Relaxed structures from a DFT study of these cases:
- MoO2Cl2 adsorbed on a full inhibitor layer of ethanol (bound by EtOH → C2H5O* + ½ H2; 4.2 per nm²) on bare Pt(111)
- the reaction [C2H4O]H* + MoO2Cl2 → [C2H4O]MoO2Cl* + HCl at a full inhibitor layer of ethanol (bound by EtOH → C2H5O* + ½ H2; 4.2 per nm²) on bare Pt(111)
- the reaction MoO2Cl2 → MoO2Cl* + Cl* at a full inhibitor layer of ethanol (bound by EtOH → C2H5O* + ½ H2; 4.2 per nm²) on bare Pt(111)
- MoO2Cl2 adsorbed on a full inhibitor layer of ethanol (bound by EtOH → C2H5O* + ½ H2; 4.2 per nm²), less one molecule per cell, on bare Pt(111)
- the reaction MoO2Cl2 → MoO2Cl* + Cl* at a full inhibitor layer of ethanol (bound by EtOH → C2H5O* + ½ H2; 4.2 per nm²), less one molecule per cell, on bare Pt(111)
- the reaction [C2H4O]H* + MoO2Cl2 → [C2H4O]MoO2Cl* + HCl at a full inhibitor layer of ethanol (bound by EtOH → C2H5O* + ½ H2; 4.2 per nm²), less one molecule per cell, on bare Pt(111)

They can include metastable forms and reference structures, such as a clean host or a free molecule. Learned potentials proposed many of the starting structures, and made any amorphous part.

A slab (C14Cl2H35MoO9Pt100), relaxed in r2SCAN+rVV10 with the first 50 atoms held:
161
Lattice="13.878 0 0 -6.939 12.0187 0 0 0 27.5" pbc="T T F"
Pt 0 1.602 6
Pt 2.776 1.602 6
Pt 5.551 1.602 6
Pt 8.327 1.602 6
Pt 11.102 1.602 6
Pt -1.388 4.006 6
Pt 1.388 4.006 6
Pt 4.163 4.006 6
Pt 6.939 4.006 6
Pt 9.715 4.006 6
Pt -2.776 6.41 6
Pt 0 6.41 6
Pt 2.776 6.41 6
Pt 5.551 6.41 6
Pt 8.327 6.41 6
Pt -4.163 8.814 6
Pt -1.388 8.814 6
Pt 1.388 8.814 6
Pt 4.163 8.814 6
Pt 6.939 8.814 6
Pt -5.551 11.217 6
Pt -2.776 11.217 6
Pt 0 11.217 6
Pt 2.776 11.217 6
Pt 5.551 11.217 6
Pt 1.388 0.801 8.266
Pt 4.163 0.801 8.266
Pt 6.939 0.801 8.266
Pt 9.715 0.801 8.266
Pt 12.49 0.801 8.266
Pt 0 3.205 8.266
Pt 2.776 3.205 8.266
Pt 5.551 3.205 8.266
Pt 8.327 3.205 8.266
Pt 11.102 3.205 8.266
Pt -1.388 5.609 8.266
Pt 1.388 5.609 8.266
Pt 4.163 5.609 8.266
Pt 6.939 5.609 8.266
Pt 9.715 5.609 8.266
Pt -2.776 8.012 8.266
Pt 0 8.012 8.266
Pt 2.776 8.012 8.266
Pt 5.551 8.012 8.266
Pt 8.327 8.012 8.266
Pt -4.163 10.416 8.266
Pt -1.388 10.416 8.266
Pt 1.388 10.416 8.266
Pt 4.163 10.416 8.266
Pt 6.939 10.416 8.266
Pt 5.57 0.029 10.533
Pt 13.874 0.003 10.532
Pt -1.363 2.374 10.537
Pt 1.367 2.39 10.526
Pt 4.162 2.394 10.517
Pt 9.721 2.403 10.523
Pt 0.006 4.814 10.489
Pt 2.771 4.83 10.518
Pt 5.568 4.801 10.508
Pt 11.101 4.777 10.511
Pt -4.144 7.202 10.476
Pt -1.355 7.225 10.517
Pt 1.417 7.218 10.546
Pt 4.145 7.213 10.516
Pt 6.95 7.214 10.515
Pt -2.74 9.604 10.52
Pt -0.003 9.612 10.538
Pt 2.779 9.639 10.542
Pt 5.579 9.589 10.532
Pt 8.321 9.601 10.522
Pt -4.161 12.005 10.489
Pt 1.401 12.01 10.529
Pt 4.15 11.988 10.526
Pt 6.918 2.416 10.584
Pt 8.345 4.768 10.56
Pt 4.126 4.006 12.734
Pt -2.733 6.4 12.726
Pt 5.552 6.43 12.73
Pt 8.389 6.419 12.737
Pt 2.745 1.591 12.755
Pt 8.334 1.584 12.76
Pt 11.127 1.576 12.752
Pt -1.338 3.997 12.758
Pt 1.389 3.979 12.769
Pt 0.031 6.389 12.785
Pt -4.13 8.796 12.75
Pt 1.41 8.818 12.79
Pt 4.176 8.825 12.779
Pt -5.528 11.184 12.773
Pt -2.777 11.192 12.75
Pt -0.01 11.202 12.791
Pt 5.567 11.175 12.771
Pt 6.969 4.022 12.861
Pt -0.01 1.548 13.045
Pt 5.514 1.563 12.988
Pt 9.788 3.979 13.011
Pt 2.801 6.41 13.016
Pt -1.346 8.79 13.011
Pt 6.973 8.786 13.024
Pt 2.775 11.234 13.046
O 6.895 4.435 14.865
C 5.242 1.864 14.982
H 4.81 2.866 15.026
C 0.03 1.258 15.107
H 10.999 3.177 15.095
C 10.153 3.868 15.053
C 2.959 6.505 15.084
H 7.144 7.368 15.138
C 7.057 8.461 15.102
C -1.562 8.643 15.082
H -3.015 9.908 15.092
C 2.574 11.56 15.098
H 0.989 0.745 15.239
H -2.414 5.528 15.232
H -2.22 7.769 15.156
H 6.051 11.556 15.157
H 1.494 11.697 15.206
H 3.419 0.805 15.324
H 2.507 7.475 15.295
H -4.718 8.714 15.367
O 10.102 0.751 15.504
H 1.201 5.347 15.493
H 9.763 5.958 15.508
O 4.301 6.603 15.503
H 0.219 7.533 15.492
O 12.872 0.416 15.567
H 11.079 0.65 15.561
H 0.842 3.154 15.623
H 2.706 4.419 15.554
H 5.222 8.18 15.572
H 2.625 9.473 15.585
O -2.187 9.779 15.585
H -5.645 10.215 15.592
O 6.545 1.987 15.651
H 9.279 2.281 15.748
H -0.92 3.116 15.678
C 10.521 5.191 15.672
H 4.636 5.72 15.73
O 5.886 8.888 15.686
H 0.398 9.292 15.666
C 4.409 0.897 15.778
O 9.103 3.25 15.775
C 2.249 5.384 15.794
C -0.273 8.446 15.826
C 8.231 9.134 15.76
H 4.168 10.293 15.817
H -2.078 11.924 15.806
C -0.016 2.541 15.886
C 3.089 10.403 15.912
H 6.642 1.283 16.312
Mo 6.973 3.941 16.551
H 4.292 1.279 16.801
H 10.656 5.061 16.751
H 8.183 8.944 16.838
H 2.311 5.539 16.878
H -0.487 8.369 16.899
H 0.016 2.314 16.958
O 5.362 4.13 17.017
H 2.847 10.573 16.968
Cl 7.872 5.781 17.564
Cl 7.686 2.409 18.224

A slab (C14Cl2H35MoO9Pt100), relaxed in r2SCAN+rVV10 with the first 50 atoms held:
161
Lattice="13.878 0 0 -6.939 12.0187 0 0 0 27.5" pbc="T T F"
Pt 0 1.602 6
Pt 2.776 1.602 6
Pt 5.551 1.602 6
Pt 8.327 1.602 6
Pt 11.102 1.602 6
Pt -1.388 4.006 6
Pt 1.388 4.006 6
Pt 4.163 4.006 6
Pt 6.939 4.006 6
Pt 9.715 4.006 6
Pt -2.776 6.41 6
Pt 0 6.41 6
Pt 2.776 6.41 6
Pt 5.551 6.41 6
Pt 8.327 6.41 6
Pt -4.163 8.814 6
Pt -1.388 8.814 6
Pt 1.388 8.814 6
Pt 4.163 8.814 6
Pt 6.939 8.814 6
Pt -5.551 11.217 6
Pt -2.776 11.217 6
Pt 0 11.217 6
Pt 2.776 11.217 6
Pt 5.551 11.217 6
Pt 1.388 0.801 8.266
Pt 4.163 0.801 8.266
Pt 6.939 0.801 8.266
Pt 9.715 0.801 8.266
Pt 12.49 0.801 8.266
Pt 0 3.205 8.266
Pt 2.776 3.205 8.266
Pt 5.551 3.205 8.266
Pt 8.327 3.205 8.266
Pt 11.102 3.205 8.266
Pt -1.388 5.609 8.266
Pt 1.388 5.609 8.266
Pt 4.163 5.609 8.266
Pt 6.939 5.609 8.266
Pt 9.715 5.609 8.266
Pt -2.776 8.012 8.266
Pt 0 8.012 8.266
Pt 2.776 8.012 8.266
Pt 5.551 8.012 8.266
Pt 8.327 8.012 8.266
Pt -4.163 10.416 8.266
Pt -1.388 10.416 8.266
Pt 1.388 10.416 8.266
Pt 4.163 10.416 8.266
Pt 6.939 10.416 8.266
Pt 0.005 0.019 10.529
Pt 5.565 0.023 10.525
Pt 8.348 0.003 10.527
Pt 1.361 2.407 10.525
Pt 4.162 2.407 10.512
Pt 6.917 2.398 10.526
Pt 9.734 2.422 10.54
Pt 0.002 4.819 10.495
Pt 2.775 4.834 10.53
Pt 5.565 4.809 10.496
Pt 8.351 4.783 10.533
Pt 11.106 4.795 10.528
Pt -4.139 7.207 10.487
Pt -1.347 7.235 10.533
Pt 1.43 7.218 10.549
Pt 4.156 7.214 10.523
Pt 6.951 7.221 10.513
Pt -2.736 9.605 10.518
Pt 0.016 9.611 10.527
Pt 2.798 9.65 10.537
Pt 5.588 9.598 10.527
Pt 8.329 9.605 10.522
Pt -4.162 12.016 10.483
Pt 4.165 12.017 10.522
Pt 12.499 2.384 10.583
Pt 2.754 1.616 12.744
Pt 8.302 1.652 12.743
Pt 8.363 6.414 12.74
Pt -2.783 11.212 12.74
Pt 11.124 1.627 12.828
Pt -1.347 4.044 12.784
Pt 1.404 4.007 12.776
Pt 4.161 4.017 12.755
Pt 6.946 4.031 12.796
Pt -2.719 6.433 12.758
Pt 0.056 6.417 12.788
Pt 5.588 6.416 12.753
Pt -4.117 8.808 12.753
Pt 1.446 8.827 12.794
Pt 4.205 8.832 12.77
Pt -5.518 11.203 12.769
Pt 0.007 11.24 12.766
Pt 5.597 11.189 12.751
Pt 0.008 1.583 13.046
Pt 5.513 1.604 12.966
Pt 9.731 4.044 13.025
Pt 2.835 6.425 13.027
Pt -1.33 8.839 12.994
Pt 6.996 8.8 13.021
Pt 2.799 11.254 12.961
C 5.28 1.752 14.991
C 2.849 11.79 14.951
O 10.616 0.931 15.107
C 0.13 1.348 15.102
C 9.927 4.168 15.094
C 3.112 6.495 15.086
H 7.236 7.422 15.148
C 7.142 8.513 15.1
C -1.227 9.11 15.051
H 0.541 9.886 15.144
H 6.428 11.508 15.134
H 8.772 0.117 15.154
H 1.168 1.03 15.244
H 4.943 2.776 15.15
H 10.985 3.91 15.211
H 10.242 6.285 15.161
H 3.353 0.878 15.291
H 2.684 7.467 15.346
H -4.622 8.843 15.284
H -2.228 9.45 15.328
H 11.543 0.653 15.356
H 4.899 5.711 15.447
O 4.476 6.588 15.44
O -0.359 10.181 15.368
H 2.831 4.395 15.509
H 8.58 5.788 15.543
H 0.182 7.543 15.508
H -2.252 11.755 15.506
O 13.149 0.325 15.587
O 6.59 1.698 15.614
H 0.468 3.408 15.558
H 1.36 5.372 15.586
H -1.505 7.028 15.552
H 5.321 8.214 15.587
H -5.59 10.291 15.589
C 4.369 0.766 15.677
H 9.616 2.337 15.696
H -1.217 2.906 15.725
C 9.633 5.529 15.662
O 5.976 8.931 15.704
C 8.323 9.207 15.726
H 4.291 10.362 15.69
O 9.154 3.198 15.76
C 2.427 5.366 15.811
C -0.83 7.852 15.787
H 2.619 9.823 15.774
H 6.786 0.791 15.904
C -0.182 2.596 15.878
O 6.634 4.328 15.906
C 3.272 10.692 15.887
H 9.868 5.53 16.732
H 4.364 0.968 16.755
H 8.325 8.991 16.801
H -0.032 2.409 16.947
H 2.569 5.487 16.892
H -0.855 8.044 16.867
H 3.203 11.049 16.921
Mo 7.082 3.219 17.134
Cl 8.309 1.23 17.79
O 5.642 2.926 17.939
Cl 8.174 4.529 18.649

A slab (C14H35O7Pt100), relaxed in r2SCAN+rVV10 with the first 50 atoms held:
156
Lattice="13.878 0 0 -6.939 12.0187 0 0 0 25" pbc="T T F"
Pt 0 1.602 6
Pt 2.776 1.602 6
Pt 5.551 1.602 6
Pt 8.327 1.602 6
Pt 11.102 1.602 6
Pt -1.388 4.006 6
Pt 1.388 4.006 6
Pt 4.163 4.006 6
Pt 6.939 4.006 6
Pt 9.715 4.006 6
Pt -2.776 6.41 6
Pt 0 6.41 6
Pt 2.776 6.41 6
Pt 5.551 6.41 6
Pt 8.327 6.41 6
Pt -4.163 8.814 6
Pt -1.388 8.814 6
Pt 1.388 8.814 6
Pt 4.163 8.814 6
Pt 6.939 8.814 6
Pt -5.551 11.217 6
Pt -2.776 11.217 6
Pt 0 11.217 6
Pt 2.776 11.217 6
Pt 5.551 11.217 6
Pt 1.388 0.801 8.266
Pt 4.163 0.801 8.266
Pt 6.939 0.801 8.266
Pt 9.715 0.801 8.266
Pt 12.49 0.801 8.266
Pt 0 3.205 8.266
Pt 2.776 3.205 8.266
Pt 5.551 3.205 8.266
Pt 8.327 3.205 8.266
Pt 11.102 3.205 8.266
Pt -1.388 5.609 8.266
Pt 1.388 5.609 8.266
Pt 4.163 5.609 8.266
Pt 6.939 5.609 8.266
Pt 9.715 5.609 8.266
Pt -2.776 8.012 8.266
Pt 0 8.012 8.266
Pt 2.776 8.012 8.266
Pt 5.551 8.012 8.266
Pt 8.327 8.012 8.266
Pt -4.163 10.416 8.266
Pt -1.388 10.416 8.266
Pt 1.388 10.416 8.266
Pt 4.163 10.416 8.266
Pt 6.939 10.416 8.266
Pt 0.014 0.037 10.542
Pt 1.384 2.407 10.526
Pt 4.194 2.382 10.511
Pt 6.926 2.383 10.53
Pt 9.716 2.398 10.544
Pt -0.002 4.807 10.489
Pt 2.784 4.833 10.508
Pt 5.575 4.806 10.475
Pt 8.355 4.783 10.52
Pt 11.104 4.773 10.533
Pt -4.144 7.21 10.486
Pt -1.371 7.219 10.48
Pt 1.413 7.231 10.519
Pt 4.17 7.216 10.51
Pt 6.963 7.236 10.512
Pt -2.763 9.637 10.48
Pt 8.311 9.626 10.528
Pt 0.017 9.664 10.514
Pt -4.145 12.016 10.49
Pt 4.166 12.009 10.521
Pt 5.601 0.02 10.612
Pt 12.497 2.377 10.594
Pt 2.818 9.649 10.556
Pt 5.575 9.599 10.588
Pt 1.395 11.999 10.592
Pt 2.805 1.62 12.739
Pt 4.182 4.023 12.724
Pt 5.624 6.389 12.734
Pt 8.366 6.409 12.739
Pt -4.111 8.82 12.75
Pt -1.368 8.808 12.741
Pt 1.398 8.835 12.734
Pt 8.276 1.603 12.758
Pt 11.167 1.649 12.8
Pt 6.959 4.003 12.772
Pt -1.336 4.061 12.812
Pt 1.426 4.053 12.751
Pt -2.742 6.425 12.764
Pt 0.021 6.428 12.767
Pt 4.224 8.823 12.84
Pt -5.49 11.227 12.782
Pt -2.742 11.223 12.776
Pt 5.647 11.237 12.776
Pt 2.829 6.438 12.914
Pt 9.735 4.056 13.001
Pt 7.025 8.819 13.041
Pt 2.837 11.262 12.973
Pt 0.074 1.646 13.084
Pt 5.535 1.61 13.097
Pt 0.005 11.158 13.156
O 10.664 1.139 14.904
C 3.03 6.86 14.921
C 3.107 11.845 14.924
H 4.803 3.1 15.019
O 3.767 8.074 15.037
C 0.292 1.712 15.134
C 5.216 2.086 15.101
C 9.785 4.109 15.084
H 6.428 6.854 15.106
H 8.322 7.977 15.062
C 7.377 8.529 15.062
H 2.177 2.775 15.201
H 2.006 7.097 15.221
H -0.313 8.568 15.156
C -0.263 10.73 15.217
H -1.36 10.788 15.229
H 3.351 1.015 15.285
H 11.586 1.149 15.299
H 10.841 3.869 15.269
H 4.707 7.904 15.306
H 2.091 12 15.28
H 0.654 0.717 15.403
H 9.426 2.272 15.443
H 7.075 2.725 15.437
H 0.76 3.793 15.446
H 4.622 5.483 15.428
H 10.069 6.223 15.352
H 4.855 10.698 15.408
H 8.379 5.684 15.479
H 1.295 9.257 15.469
H -5.499 10.34 15.529
O 8.965 3.116 15.619
O 6.375 7.684 15.62
H -1.232 2.769 15.684
C 1.191 2.808 15.662
H 2.992 4.877 15.714
C 9.416 5.426 15.71
C 0.225 9.373 15.66
O -0.966 1.844 15.805
O 6.415 2.118 15.826
C 3.622 5.764 15.769
C 3.884 10.951 15.839
H 6.89 0.556 15.903
C 4.268 1.179 15.85
C 7.52 9.773 15.893
H 6.644 10.416 15.855
H 3.347 10.024 16.013
O 0.323 11.666 16.029
H 4.712 0.206 16.054
H 1.295 2.699 16.748
H 0.063 9.291 16.742
H 4.023 1.642 16.813
H 9.51 5.341 16.798
H 3.68 6.093 16.813
H 4.034 11.455 16.802
H 7.698 9.487 16.937

A slab (C14Cl2H35MoO9Pt100), relaxed in r2SCAN+rVV10 with the first 50 atoms held:
161
Lattice="13.878 0 0 -6.939 12.0187 0 0 0 27.5" pbc="T T F"
Pt 0 1.602 6
Pt 2.776 1.602 6
Pt 5.551 1.602 6
Pt 8.327 1.602 6
Pt 11.102 1.602 6
Pt -1.388 4.006 6
Pt 1.388 4.006 6
Pt 4.163 4.006 6
Pt 6.939 4.006 6
Pt 9.715 4.006 6
Pt -2.776 6.41 6
Pt 0 6.41 6
Pt 2.776 6.41 6
Pt 5.551 6.41 6
Pt 8.327 6.41 6
Pt -4.163 8.814 6
Pt -1.388 8.814 6
Pt 1.388 8.814 6
Pt 4.163 8.814 6
Pt 6.939 8.814 6
Pt -5.551 11.217 6
Pt -2.776 11.217 6
Pt 0 11.217 6
Pt 2.776 11.217 6
Pt 5.551 11.217 6
Pt 1.388 0.801 8.266
Pt 4.163 0.801 8.266
Pt 6.939 0.801 8.266
Pt 9.715 0.801 8.266
Pt 12.49 0.801 8.266
Pt 0 3.205 8.266
Pt 2.776 3.205 8.266
Pt 5.551 3.205 8.266
Pt 8.327 3.205 8.266
Pt 11.102 3.205 8.266
Pt -1.388 5.609 8.266
Pt 1.388 5.609 8.266
Pt 4.163 5.609 8.266
Pt 6.939 5.609 8.266
Pt 9.715 5.609 8.266
Pt -2.776 8.012 8.266
Pt 0 8.012 8.266
Pt 2.776 8.012 8.266
Pt 5.551 8.012 8.266
Pt 8.327 8.012 8.266
Pt -4.163 10.416 8.266
Pt -1.388 10.416 8.266
Pt 1.388 10.416 8.266
Pt 4.163 10.416 8.266
Pt 6.939 10.416 8.266
Pt -0.002 0.031 10.507
Pt 1.387 2.409 10.529
Pt 4.199 2.374 10.506
Pt 6.928 2.352 10.518
Pt -0.011 4.796 10.548
Pt 2.769 4.821 10.515
Pt 5.567 4.79 10.457
Pt 8.358 4.769 10.495
Pt -4.127 7.22 10.51
Pt -1.363 7.189 10.507
Pt 1.383 7.205 10.55
Pt 4.137 7.203 10.5
Pt 6.955 7.218 10.501
Pt -2.759 9.633 10.482
Pt 8.301 9.597 10.505
Pt 0.031 9.66 10.508
Pt -4.15 12.013 10.491
Pt 4.163 12.005 10.504
Pt 5.568 0.002 10.643
Pt -1.37 2.394 10.621
Pt 9.723 2.384 10.553
Pt 11.105 4.761 10.571
Pt 2.816 9.638 10.564
Pt 5.563 9.567 10.579
Pt 1.384 11.99 10.596
Pt 2.824 1.62 12.739
Pt 4.176 4.003 12.726
Pt 6.929 3.978 12.745
Pt 5.596 6.355 12.697
Pt 8.325 6.358 12.714
Pt -4.127 8.75 12.747
Pt -1.325 8.809 12.687
Pt -5.555 11.194 12.687
Pt 8.273 1.578 12.776
Pt 11.135 1.563 12.812
Pt 1.455 3.999 12.801
Pt -2.79 6.363 12.797
Pt 1.433 8.84 12.759
Pt 5.611 11.177 12.754
Pt -2.662 11.258 12.796
Pt -1.351 3.896 12.891
Pt 2.84 6.417 12.933
Pt 0.087 6.455 12.881
Pt 4.22 8.791 12.861
Pt 9.636 3.983 13.006
Pt 2.833 11.245 12.989
Pt 0.11 1.55 13.068
Pt 5.561 1.639 13.138
Pt 6.985 8.767 13.057
Pt 0.048 11.156 13.211
Cl -3.636 10.143 14.776
O 10.861 1.048 14.947
H 6.574 6.592 14.937
C 3.119 6.87 14.928
C 3.076 11.883 14.93
H 1.331 0.506 15.032
H 5.24 3.303 15.037
O -1.409 4.012 15.003
Mo -1.023 5.736 14.968
O 3.947 8.026 15.009
C 0.461 1.172 15.082
C 5.374 2.22 15.138
C 9.452 4.032 15.098
H 8.326 8.01 15.076
C 7.299 8.385 15.081
H 6.305 11.599 15.131
H 9.026 0.225 15.188
H 2.127 7.188 15.242
H 4.881 7.747 15.234
H -0.909 8.736 15.162
H 11.797 0.849 15.275
H 3.28 1.819 15.282
H 8.819 6.067 15.301
O -2.457 6.614 15.289
C -0.324 10.799 15.292
H -1.365 11.125 15.297
H 10.498 4.188 15.36
H 7.504 4.855 15.434
H 4.634 5.411 15.428
H 9.754 2.161 15.455
H 1.381 3.064 15.532
O 6.429 7.356 15.53
H 0.824 8.974 15.485
O 13.255 0.424 15.626
H 7.315 2.433 15.571
O 9.021 2.801 15.583
H 4.457 10.371 15.601
H 2.972 4.886 15.709
C 8.549 5.08 15.672
C -0.179 9.356 15.688
C 4.195 1.6 15.835
C 3.649 5.738 15.769
H 7.796 10.351 15.771
H 4.286 0.517 15.929
O 6.516 1.963 15.897
C 3.543 10.864 15.921
C 0.728 2.328 16.004
H 2.78 10.097 16.03
H 7.029 0.475 16.086
C 7.168 9.513 16.06
O 0.449 11.568 16.108
H 6.133 9.828 16.177
H -0.195 2.823 16.292
Cl 0.395 6.027 16.739
H 4.113 2.029 16.841
H 8.655 5.08 16.764
H 3.722 6.056 16.816
H -0.37 9.274 16.764
H 1.22 1.95 16.907
H 3.697 11.34 16.897
H 7.512 9.163 17.04

A slab (C14Cl2H35MoO9Pt100), relaxed in r2SCAN+rVV10 with the first 50 atoms held:
161
Lattice="13.878 0 0 -6.939 12.0187 0 0 0 27.5" pbc="T T F"
Pt 0 1.602 6
Pt 2.776 1.602 6
Pt 5.551 1.602 6
Pt 8.327 1.602 6
Pt 11.102 1.602 6
Pt -1.388 4.006 6
Pt 1.388 4.006 6
Pt 4.163 4.006 6
Pt 6.939 4.006 6
Pt 9.715 4.006 6
Pt -2.776 6.41 6
Pt 0 6.41 6
Pt 2.776 6.41 6
Pt 5.551 6.41 6
Pt 8.327 6.41 6
Pt -4.163 8.814 6
Pt -1.388 8.814 6
Pt 1.388 8.814 6
Pt 4.163 8.814 6
Pt 6.939 8.814 6
Pt -5.551 11.217 6
Pt -2.776 11.217 6
Pt 0 11.217 6
Pt 2.776 11.217 6
Pt 5.551 11.217 6
Pt 1.388 0.801 8.266
Pt 4.163 0.801 8.266
Pt 6.939 0.801 8.266
Pt 9.715 0.801 8.266
Pt 12.49 0.801 8.266
Pt 0 3.205 8.266
Pt 2.776 3.205 8.266
Pt 5.551 3.205 8.266
Pt 8.327 3.205 8.266
Pt 11.102 3.205 8.266
Pt -1.388 5.609 8.266
Pt 1.388 5.609 8.266
Pt 4.163 5.609 8.266
Pt 6.939 5.609 8.266
Pt 9.715 5.609 8.266
Pt -2.776 8.012 8.266
Pt 0 8.012 8.266
Pt 2.776 8.012 8.266
Pt 5.551 8.012 8.266
Pt 8.327 8.012 8.266
Pt -4.163 10.416 8.266
Pt -1.388 10.416 8.266
Pt 1.388 10.416 8.266
Pt 4.163 10.416 8.266
Pt 6.939 10.416 8.266
Pt -0.008 0.043 10.513
Pt 1.383 2.409 10.522
Pt 4.197 2.377 10.509
Pt 6.921 2.358 10.523
Pt -0.017 4.797 10.543
Pt 2.778 4.824 10.511
Pt 5.568 4.796 10.463
Pt 8.349 4.777 10.503
Pt -4.13 7.215 10.527
Pt -1.367 7.183 10.511
Pt 1.383 7.202 10.543
Pt 4.141 7.209 10.498
Pt 6.951 7.226 10.502
Pt -2.762 9.629 10.476
Pt 8.302 9.606 10.501
Pt 0.029 9.661 10.499
Pt -4.151 12.013 10.486
Pt 4.157 12.014 10.502
Pt 5.566 0.003 10.636
Pt -1.381 2.404 10.618
Pt 9.716 2.396 10.551
Pt 11.1 4.773 10.588
Pt 2.812 9.642 10.554
Pt 5.559 9.585 10.578
Pt 1.382 11.997 10.59
Pt 2.829 1.613 12.734
Pt 4.183 3.999 12.735
Pt 5.589 6.364 12.711
Pt 8.292 6.374 12.73
Pt -4.143 8.776 12.744
Pt -1.325 8.807 12.675
Pt 1.428 8.838 12.743
Pt -5.558 11.22 12.696
Pt 8.266 1.589 12.772
Pt 11.118 1.572 12.807
Pt 1.462 4.008 12.768
Pt 6.912 3.978 12.762
Pt -2.825 6.388 12.83
Pt -2.669 11.249 12.791
Pt 5.61 11.209 12.761
Pt -1.353 3.899 12.903
Pt 0.103 6.447 12.875
Pt 2.849 6.422 12.931
Pt 4.215 8.804 12.851
Pt 9.622 3.998 13.006
Pt 6.98 8.79 13.014
Pt 2.828 11.235 12.977
Pt 0.117 1.57 13.071
Pt 5.552 1.615 13.149
Pt 0.052 11.161 13.179
Cl -3.59 10.074 14.782
O 10.809 1.024 14.934
Mo -1.047 5.758 14.93
C 3.112 6.91 14.919
C 3.017 11.874 14.922
O 3.902 8.095 14.979
H 8.965 0.242 15.13
C 0.444 1.48 15.124
H 4.962 3.124 15.085
O -1.357 4.011 15.07
C 9.439 4.089 15.094
O -2.55 6.598 15.097
H 6.579 6.781 15.099
C 7.242 8.603 15.062
C 5.308 2.086 15.169
H 2.262 2.66 15.152
H 2.111 7.2 15.23
H 4.844 7.867 15.244
H 8.27 8.247 15.159
H -0.83 8.725 15.161
H -1.357 11.061 15.237
H 0.881 0.489 15.252
H 11.742 0.881 15.281
H 3.447 0.983 15.345
H 8.798 6.13 15.279
C -0.302 10.797 15.258
H 9.725 2.208 15.441
H 10.481 4.26 15.359
H 7.484 4.918 15.41
H 4.648 5.468 15.424
H 0.9 8.998 15.446
H 7.238 2.549 15.49
H 6.147 10.412 15.534
O 9.013 2.863 15.596
O 6.375 7.599 15.588
C 1.326 2.565 15.698
H 0.824 3.531 15.675
C 8.528 5.144 15.656
C -0.104 9.365 15.668
H -5.982 10.519 15.693
O -0.776 1.472 15.839
H -1.079 2.405 15.834
H 2.992 4.957 15.769
C 3.673 5.809 15.781
C 7.038 9.869 15.844
H 4.375 10.416 15.763
C 4.321 1.239 15.938
O 6.505 2.036 15.888
H 7.012 0.517 16.038
H 2.671 10.112 16.048
C 3.423 10.891 15.973
O 0.414 11.605 16.09
H 4.777 0.314 16.284
H 1.544 2.323 16.745
H 8.628 5.151 16.748
Cl 0.296 6.185 16.737
H -0.27 9.289 16.748
H 4.002 1.796 16.826
H 3.772 6.162 16.814
H 6.961 9.632 16.911
H 3.476 11.406 16.94
